Relaxed structures: P4/mbm Nb3Si2(111) on R-3m Sb2Te2Se(0001)

2 cells of Nb3Si2(111) on 7 of Sb2Te2Se(0001), with [01-1] along [10-10]; the film is strained by +0.1% and −4.8% in the plane and +1.9% along its normal. The learned potential PET-MAD placed the film on the substrate, for up to three pairs of terminations. DFT then relaxed up to 6 Å on each side of the interface, with the rest of the substrate held and the rest of the film rigid, and the same atoms of each slab alone.

The strained slab of P4/mbm Nb3Si2(111) alone (60 Nb and 40 Si atoms), relaxed in r2SCAN+rVV10:
100
Lattice="0 7.273 0 -14.6968 -3.6365 0 0 0 26.88" pbc="T T F"
Si -13.165 -1.627 6.511
Si -5.816 3.828 6.511
Si -11.295 -0.279 6.556
Si -3.947 5.176 6.556
Si -7.978 1.13 7.14
Si -0.629 6.585 7.14
Nb -6.278 -0.967 7.216
Nb -13.626 0.851 7.216
Nb -9.201 -0.939 8.028
Nb -5.599 1.742 8.041
Nb -0.556 1.757 8.045
Nb -12.948 3.56 8.041
Nb -7.904 3.575 8.045
Nb -1.853 4.516 8.028
Nb -3.106 -0.211 8.078
Nb -10.454 1.607 8.078
Si -3.113 2.349 8.345
Si -10.461 4.167 8.345
Nb -12.073 -1.165 9.033
Nb -4.724 4.29 9.033
Si -5.246 -0.412 9.469
Si -14.493 0.03 9.471
Si -12.595 1.406 9.469
Si -7.144 5.485 9.471
Nb -7.63 0.731 9.898
Nb -0.282 6.186 9.898
Si -1.936 0.924 10.109
Si -9.285 2.742 10.109
Nb -9.278 -2.068 10.839
Nb -10.5 0.606 10.847
Nb -1.93 3.387 10.839
Nb -3.151 6.061 10.847
Nb -14.197 -2.131 10.854
Nb -4.394 1.469 10.877
Nb -11.742 3.287 10.877
Nb -6.848 3.324 10.854
Si -11.763 -1.5 11.579
Si -4.414 3.954 11.579
Nb -6.04 -1.35 11.86
Nb -13.388 0.469 11.86
Si -8.418 -0.196 12.299
Si -6.536 1.184 12.284
Si -13.884 3.002 12.284
Si -1.07 5.259 12.299
Nb -1.583 0.509 12.739
Nb -8.932 2.327 12.739
Si -3.208 2.492 13.025
Si -10.556 4.311 13.025
Nb -13.042 -2.387 13.73
Nb -10.553 -0.48 13.717
Nb -4.449 0.384 13.725
Nb -11.797 2.202 13.725
Nb -5.693 3.068 13.73
Nb -0.775 3.109 13.725
Nb -8.123 4.927 13.725
Nb -3.205 4.975 13.717
Si -13.038 0.094 14.426
Si -5.689 5.549 14.426
Nb -7.315 0.259 14.711
Nb -14.663 2.077 14.711
Si -2.369 -0.392 15.159
Si -0.494 0.968 15.152
Si -9.717 1.427 15.159
Si -7.842 2.787 15.152
Nb -2.888 2.118 15.581
Nb -10.236 3.936 15.581
Si -11.853 -1.35 15.861
Si -4.504 4.105 15.861
Nb -14.331 -0.766 16.596
Nb -9.436 -0.713 16.586
Nb -4.513 -0.69 16.585
Nb -11.861 1.128 16.585
Nb -5.762 2.012 16.597
Nb -13.11 3.83 16.597
Nb -6.982 4.689 16.596
Nb -2.087 4.742 16.586
Si -6.987 -0.121 17.322
Si -14.335 1.697 17.322
Nb -1.283 0.057 17.576
Nb -8.632 1.875 17.576
Si -1.8 2.589 17.93
Si -9.148 4.407 17.93
Si -3.678 1.217 17.982
Si -11.026 3.035 17.982
Nb -11.546 -1.695 18.381
Nb -4.198 3.76 18.381
Si -13.153 0.289 19.041
Si -5.805 5.744 19.041
Nb -14.463 -1.891 19.344
Nb -8.381 -0.945 19.325
Nb -5.849 1.052 19.314
Nb -13.198 2.87 19.314
Nb -7.114 3.564 19.344
Nb -1.032 4.51 19.325
Nb -10.648 0.903 19.39
Nb -3.299 6.358 19.39
Nb -2.553 1.739 20.156
Nb -9.901 3.557 20.156
Si -8.262 1.461 20.342
Si -0.914 6.916 20.342
